Relaxed crystal structures

ScAlSiO5 (Pmma), relaxed in r2SCAN:
{"group": "Pmma", "cell": {"a": 6.89, "b": 3.479, "c": 7.196}, "sites": [["Sc", "2a", 0, 0, 0], ["Al", "2f", 0.25, 0.5, 0.2719], ["Si", "2f", 0.25, 0.5, 0.727], ["O", "2e", 0.25, 0, 0.1748], ["O", "2e", 0.25, 0, 0.7991], ["O", "2f", 0.25, 0.5, 0.5074], ["O", "4j", 0.0166, 0.5, 0.8174]]}

ScAlSiO5 (Pnnm), relaxed in r2SCAN:
{"group": "Pnnm", "cell": {"a": 7.971, "b": 8.148, "c": 5.892}, "sites": [["Sc", "4e", 0, 0, 0.2436], ["Al", "4g", 0.3707, 0.1332, 0.5], ["Si", "4g", 0.2455, 0.2483, 0], ["O", "4g", 0.4217, 0.3485, 0.5], ["O", "4g", 0.4208, 0.3481, 0], ["O", "4g", 0.1057, 0.3996, 0], ["O", "8h", 0.2386, 0.1368, 0.2346]]}

ScAlSiO5 (Pnma), relaxed in r2SCAN:
{"group": "Pbnm", "cell": {"a": 7.865, "b": 8.093, "c": 6.011}, "sites": [["Sc", "4a", 0, 0, 0], ["Al", "4c", 0.1341, 0.352, 0.25], ["Si", "4c", 0.1477, 0.3501, 0.75], ["O", "4c", 0.3468, 0.409, 0.75], ["O", "4c", 0.3375, 0.4389, 0.25], ["O", "4c", 0.4718, 0.0075, 0.75], ["O", "8d", 0.1182, 0.2432, 0.5172]]}

ScAlSiO5 (P-1), relaxed in r2SCAN:
{"group": "P-1", "cell": {"a": 4.962, "b": 7.465, "c": 5.19, "alpha": 87.15, "beta": 75.42, "gamma": 100.7}, "sites": [["Sc", "2i", 0.0994, 0.1229, 0.2247], ["Al", "2i", 0.7118, 0.4482, 0.0949], ["Si", "2i", 0.5257, 0.2063, 0.6488], ["O", "2i", 0.2599, 0.0573, 0.8381], ["O", "2i", 0.8105, 0.1218, 0.5975], ["O", "2i", 0.4646, 0.2763, 0.3679], ["O", "2i", 0.5482, 0.3849, 0.8259], ["O", "2i", 0.0163, 0.353, 0.0856]]}

ScAlSiO5 (P-1), relaxed in r2SCAN:
{"group": "P-1", "cell": {"a": 7.373, "b": 8.196, "c": 5.777, "alpha": 91.91, "beta": 100.5, "gamma": 105.59}, "sites": [["Al", "2i", 0.3312, 0.7036, 0.4604], ["Al", "2i", 0.3043, 0.7005, 0.9538], ["Sc", "2i", 0.103, 0.3797, 0.6339], ["Sc", "2i", 0.1248, 0.9335, 0.1828], ["Si", "2i", 0.3121, 0.0577, 0.7202], ["Si", "2i", 0.3037, 0.3472, 0.1839], ["O", "2i", 0.1219, 0.1753, 0.1293], ["O", "2i", 0.1389, 0.6859, 0.1847], ["O", "2i", 0.2901, 0.4653, 0.9635], ["O", "2i", 0.2974, 0.9344, 0.9355], ["O", "2i", 0.1263, 0.1342, 0.6669], ["O", "2i", 0.1386, 0.6387, 0.6485], ["O", "2i", 0.2984, 0.4621, 0.416], ["O", "2i", 0.3085, 0.9356, 0.4917], ["O", "2i", 0.4991, 0.2802, 0.2421], ["O", "2i", 0.502, 0.2242, 0.7584]]}

ScAlSiO5 (P21/c), relaxed in r2SCAN:
{"group": "P2_1/c", "cell": {"a": 4.989, "b": 7.404, "c": 10.979, "beta": 90.18}, "sites": [["Sc", "4e", 0.2582, -0.0032, 0.0792], ["Si", "4e", 0.759, 0.277, 0.1688], ["Al", "4e", 0.7396, 0.7022, 0.161], ["O", "4e", 0.9097, 0.1444, 0.0735], ["O", "4e", 0.4583, 0.1933, 0.2011], ["O", "4e", 0.7437, 0.4788, 0.1197], ["O", "4e", 0.5892, 0.8499, 0.06], ["O", "4e", 0.0676, 0.7863, 0.2013]]}

ScAlSiO5 (Pna21), relaxed in r2SCAN:
{"group": "Pna2_1", "cell": {"a": 4.992, "b": 10.978, "c": 7.395}, "sites": [["Sc", "4a", 0.2517, 0.8293, 0.995], ["Si", "4a", 0.7575, 0.9164, 0.2817], ["Al", "4a", 0.7401, 0.9131, 0.707], ["O", "4a", 0.9072, 0.8214, 0.1479], ["O", "4a", 0.4564, 0.9482, 0.1983], ["O", "4a", 0.742, 0.869, 0.4846], ["O", "4a", 0.5862, 0.8116, 0.8524], ["O", "4a", 0.0678, 0.9541, 0.7908]]}

ScAlSiO5 (P21/c), relaxed in r2SCAN:
{"group": "P2_1/c", "cell": {"a": 7.35, "b": 10.519, "c": 5.259, "beta": 93.66}, "sites": [["Sc", "4e", 0.4651, 0.1456, 0.3882], ["Al", "4e", 0.1418, 0.1661, 0.8591], ["Si", "4e", 0.2657, 0.8985, 0.0821], ["O", "4e", 0.2532, 0.2631, 0.1051], ["O", "4e", 0.2216, 0.0139, 0.8895], ["O", "4e", 0.0899, 0.822, 0.1579], ["O", "4e", 0.3784, 0.9578, 0.3375], ["O", "4e", 0.4111, 0.8075, 0.9407]]}

ScAlSiO5 (P21/c), relaxed in r2SCAN:
{"group": "P2_1/c", "cell": {"a": 7.203, "b": 10.352, "c": 5.471, "beta": 94.25}, "sites": [["Sc", "4e", 0.5248, 0.1219, 0.3049], ["Al", "4e", 0.1886, 0.1667, 0.8965], ["Si", "4e", 0.2557, 0.9007, 0.1221], ["O", "4e", 0.2754, 0.2273, 0.1845], ["O", "4e", 0.2927, 0.009, 0.9047], ["O", "4e", 0.0467, 0.8588, 0.1451], ["O", "4e", 0.3543, 0.964, 0.3711], ["O", "4e", 0.3813, 0.7861, 0.0137]]}

ScAlSiO5 (P21/c), relaxed in r2SCAN:
{"group": "P2_1/c", "cell": {"a": 4.619, "b": 13.703, "c": 5.821, "beta": 100.75}, "sites": [["Sc", "4e", 0.9539, 0.0914, 0.3159], ["Al", "4e", 0.4124, 0.2572, 0.5342], ["Si", "4e", 0.5733, 0.0756, 0.7616], ["O", "4e", 0.7598, -0.0212, 0.8187], ["O", "4e", 0.2311, 0.0483, 0.6493], ["O", "4e", 0.666, 0.1546, 0.573], ["O", "4e", 0.6297, 0.1388, 1.0108], ["O", "4e", 0.2096, 0.2264, 0.2598]]}

ScSiBO5 (P21/c), relaxed in r2SCAN:
{"group": "P2_1/c", "cell": {"a": 4.68, "b": 13.563, "c": 5.131, "beta": 100.33}, "sites": [["Sc", "4e", 0.9341, 0.0818, 0.2476], ["B", "4e", 0.4381, 0.2474, 0.4604], ["Si", "4e", 0.543, 0.0886, 0.7328], ["O", "4e", 0.7491, 0.0016, 0.87], ["O", "4e", 0.2192, 0.0485, 0.6211], ["O", "4e", 0.6331, 0.1549, 0.494], ["O", "4e", 0.6234, 0.1656, 0.9834], ["O", "4e", 0.2682, 0.245, 0.1863]]}

ScAlSiO5 (P-1), relaxed in r2SCAN:
{"group": "P-1", "cell": {"a": 5.233, "b": 4.8, "c": 34.677, "alpha": 87.91, "beta": 90.04, "gamma": 96.35}, "sites": [["Sc", "2i", 0.1952, 1.0032, 0.3215], ["Sc", "2i", 0.4766, 0.2266, 0.1751], ["Sc", "2i", 0.7558, 0.4601, 0.0282], ["Sc", "2i", 0.0363, 0.6934, 0.8818], ["Sc", "2i", 0.3143, 0.9273, 0.7346], ["Si", "2i", 0.6231, 0.5567, 0.3353], ["Si", "2i", 0.9183, 0.791, 0.186], ["Si", "2i", 0.1989, 0.0248, 0.0398], ["Si", "2i", 0.4794, 0.2586, 0.893], ["Si", "2i", 0.7572, 0.4881, 0.747], ["Al", "2i", 0.1196, 0.4714, 0.3815], ["Al", "2i", 0.733, 0.5566, 0.4297], ["Al", "2i", 0.2738, 0.0135, 0.4276], ["Al", "2i", 0.1829, 0.4981, 0.4701], ["Al", "2i", 0.6917, -0.0032, 0.4706], ["O", "2i", 0.8182, 0.7961, 0.312], ["O", "2i", 0.1156, 0.0245, 0.1622], ["O", "2i", 0.3944, 0.2581, 0.0156], ["O", "2i", 0.6755, 0.492, 0.8689], ["O", "2i", 0.9485, 0.7203, 0.7217], ["O", "2i", 0.5383, 0.279, 0.3106], ["O", "2i", 0.7952, 0.5239, 0.1616], ["O", "2i", 0.0781, 0.756, 0.0156], ["O", "2i", 0.3576, 0.9898, 0.8687], ["O", "2i", 0.6396, 0.2142, 0.7239], ["O", "2i", 0.3478, 0.6602, 0.3495], ["O", "2i", 0.7062, 0.9542, 0.208], ["O", "2i", 0.9829, 0.1866, 0.0613], ["O", "2i", 0.2645, 0.4199, 0.9149], ["O", "2i", 0.5392, 0.6518, 0.7677], ["O", "2i", 0.7796, 0.4695, 0.3741], ["O", "2i", 0.0771, 0.64, 0.219], ["O", "2i", 0.3593, 0.8844, 0.0735], ["O", "2i", 0.1978, 0.1355, 0.3766], ["O", "2i", 0.0903, 0.676, 0.4215], ["O", "2i", 0.5887, 0.8716, 0.4221], ["O", "2i", 0.9705, 0.2062, 0.4484], ["O", "2i", 0.4513, 0.3348, 0.4452], ["O", "2i", 0.8255, 0.6565, 0.4813], ["O", "2i", 0.3309, 0.8512, 0.4821]]}

ScAlSiO5 (Pbca), relaxed in r2SCAN:
{"group": "Pbca", "cell": {"a": 14.712, "b": 10.231, "c": 5.363}, "sites": [["Sc", "8c", 0.2606, 0.1193, 0.8452], ["Al", "8c", 0.0869, 0.1678, 0.1448], ["Si", "8c", 0.1278, 0.8992, 0.894], ["O", "8c", 0.1337, 0.227, 0.8653], ["O", "8c", 0.1365, 0.0079, 0.1245], ["O", "8c", 0.0282, 0.8528, 0.8267], ["O", "8c", 0.1831, 0.9686, 0.6653], ["O", "8c", 0.1901, 0.7863, 0.0265]]}

ScAlSiO5 (C2/c), relaxed in r2SCAN:
{"group": "C2/c", "cell": {"a": 13.061, "b": 6.194, "c": 9.613, "beta": 115.67}, "sites": [["Sc", "8f", 0.5471, 0.7611, 0.4998], ["Al", "8f", 0.1688, 0.3951, 0.8853], ["Si", "8f", 0.317, 0.5945, 0.201], ["O", "8f", 0.4213, 0.5323, 0.3637], ["O", "8f", 0.3516, 0.8067, 0.1331], ["O", "8f", 0.1981, 0.6344, 0.2156], ["O", "8f", 0.2982, 0.4068, 0.0718], ["O", "8f", 0.0482, 0.4052, 0.9233]]}

ScAlSiO5 (P-1), relaxed in r2SCAN:
{"group": "P-1", "cell": {"a": 7.349, "b": 8.207, "c": 5.884, "alpha": 89.68, "beta": 101.39, "gamma": 106.32}, "sites": [["Al", "2i", 0.3326, 0.7145, 0.458], ["Sc", "2i", 0.3096, 0.7004, 0.957], ["Sc", "2i", 0.104, 0.375, 0.6309], ["Al", "2i", 0.1193, 0.9271, 0.17], ["Si", "2i", 0.2883, 0.0556, 0.7042], ["Si", "2i", 0.2878, 0.3271, 0.1897], ["O", "2i", 0.1106, 0.1474, 0.1314], ["O", "2i", 0.1344, 0.704, 0.1914], ["O", "2i", 0.2817, 0.4393, 0.961], ["O", "2i", 0.2854, 0.9491, 0.94], ["O", "2i", 0.0997, 0.1277, 0.6753], ["O", "2i", 0.139, 0.6359, 0.6322], ["O", "2i", 0.2817, 0.4534, 0.3991], ["O", "2i", 0.2868, 0.9437, 0.4741], ["O", "2i", 0.4893, 0.2727, 0.2638], ["O", "2i", 0.4834, 0.2194, 0.73]]}

ScAlSiO5 (P-1), relaxed in r2SCAN+rVV10:
{"group": "P-1", "cell": {"a": 7.328, "b": 8.183, "c": 5.87, "alpha": 89.78, "beta": 101.41, "gamma": 106.32}, "sites": [["Al", "2i", 0.3324, 0.714, 0.4577], ["Sc", "2i", 0.3099, 0.7003, 0.9571], ["Sc", "2i", 0.1044, 0.3748, 0.6303], ["Al", "2i", 0.119, 0.9266, 0.1689], ["Si", "2i", 0.2884, 0.0554, 0.7039], ["Si", "2i", 0.288, 0.3272, 0.1894], ["O", "2i", 0.1093, 0.1476, 0.1309], ["O", "2i", 0.1333, 0.7027, 0.1904], ["O", "2i", 0.2831, 0.4391, 0.9601], ["O", "2i", 0.2864, 0.9496, 0.9409], ["O", "2i", 0.0989, 0.127, 0.6743], ["O", "2i", 0.1384, 0.6362, 0.6325], ["O", "2i", 0.283, 0.4545, 0.3993], ["O", "2i", 0.2875, 0.9434, 0.4732], ["O", "2i", 0.489, 0.2714, 0.2637], ["O", "2i", 0.483, 0.2205, 0.7297]]}

ScAlSiO5 (P21/c), relaxed in r2SCAN:
{"group": "P2_1/c", "cell": {"a": 7.363, "b": 9.988, "c": 5.177, "beta": 108.38}, "sites": [["Sc", "4e", 0.0344, 0.1519, 0.1114], ["Al", "4e", 0.4005, 0.1906, 0.7288], ["Si", "4e", 0.2707, 0.5989, 0.0097], ["O", "4e", 0.1086, 0.6776, 0.1073], ["O", "4e", 0.153, 0.5394, 0.7059], ["O", "4e", 0.2325, 0.2286, 0.9301], ["O", "4e", 0.3724, 0.0181, 0.7108], ["O", "4e", 0.4355, 0.7089, 0.9942]]}

YAlSiO5 (P21/c), relaxed in r2SCAN:
{"group": "P2_1/c", "cell": {"a": 7.521, "b": 10.387, "c": 5.356, "beta": 108.78}, "sites": [["Y", "4e", 0.0323, 0.1496, 0.1211], ["Al", "4e", 0.4029, 0.1928, 0.7235], ["Si", "4e", 0.2794, 0.5945, 0.0095], ["O", "4e", 0.1163, 0.6702, 0.0924], ["O", "4e", 0.1708, 0.5427, 0.7092], ["O", "4e", 0.2429, 0.226, 0.9345], ["O", "4e", 0.3692, 0.0251, 0.6961], ["O", "4e", 0.4395, 0.7046, 1.0083]]}

YAlSiO5 (P21/c), relaxed in r2SCAN:
{"group": "P2_1/c", "cell": {"a": 7.358, "b": 10.809, "c": 5.397, "beta": 91.12}, "sites": [["Y", "4e", 0.4963, 0.1299, 0.2991], ["Al", "4e", 0.1865, 0.1613, 0.8549], ["Si", "4e", 0.2481, 0.9083, 0.1484], ["O", "4e", 0.2739, 0.2676, 0.0864], ["O", "4e", 0.2998, 0.0229, 0.952], ["O", "4e", 0.0401, 0.8704, 0.1543], ["O", "4e", 0.3318, 0.9612, 0.4076], ["O", "4e", 0.3731, 0.7981, 0.0411]]}

ScAlSiO5 (P21/c), relaxed in r2SCAN+rVV10:
{"group": "P2_1/c", "cell": {"a": 7.349, "b": 9.963, "c": 5.164, "beta": 108.41}, "sites": [["Sc", "4e", 0.0346, 0.1518, 0.1119], ["Al", "4e", 0.4009, 0.1903, 0.7303], ["Si", "4e", 0.271, 0.599, 0.0092], ["O", "4e", 0.1079, 0.6773, 0.1061], ["O", "4e", 0.1541, 0.5392, 0.7047], ["O", "4e", 0.2326, 0.2284, 0.9308], ["O", "4e", 0.374, 0.0174, 0.7124], ["O", "4e", 0.4348, 0.7097, 0.9919]]}
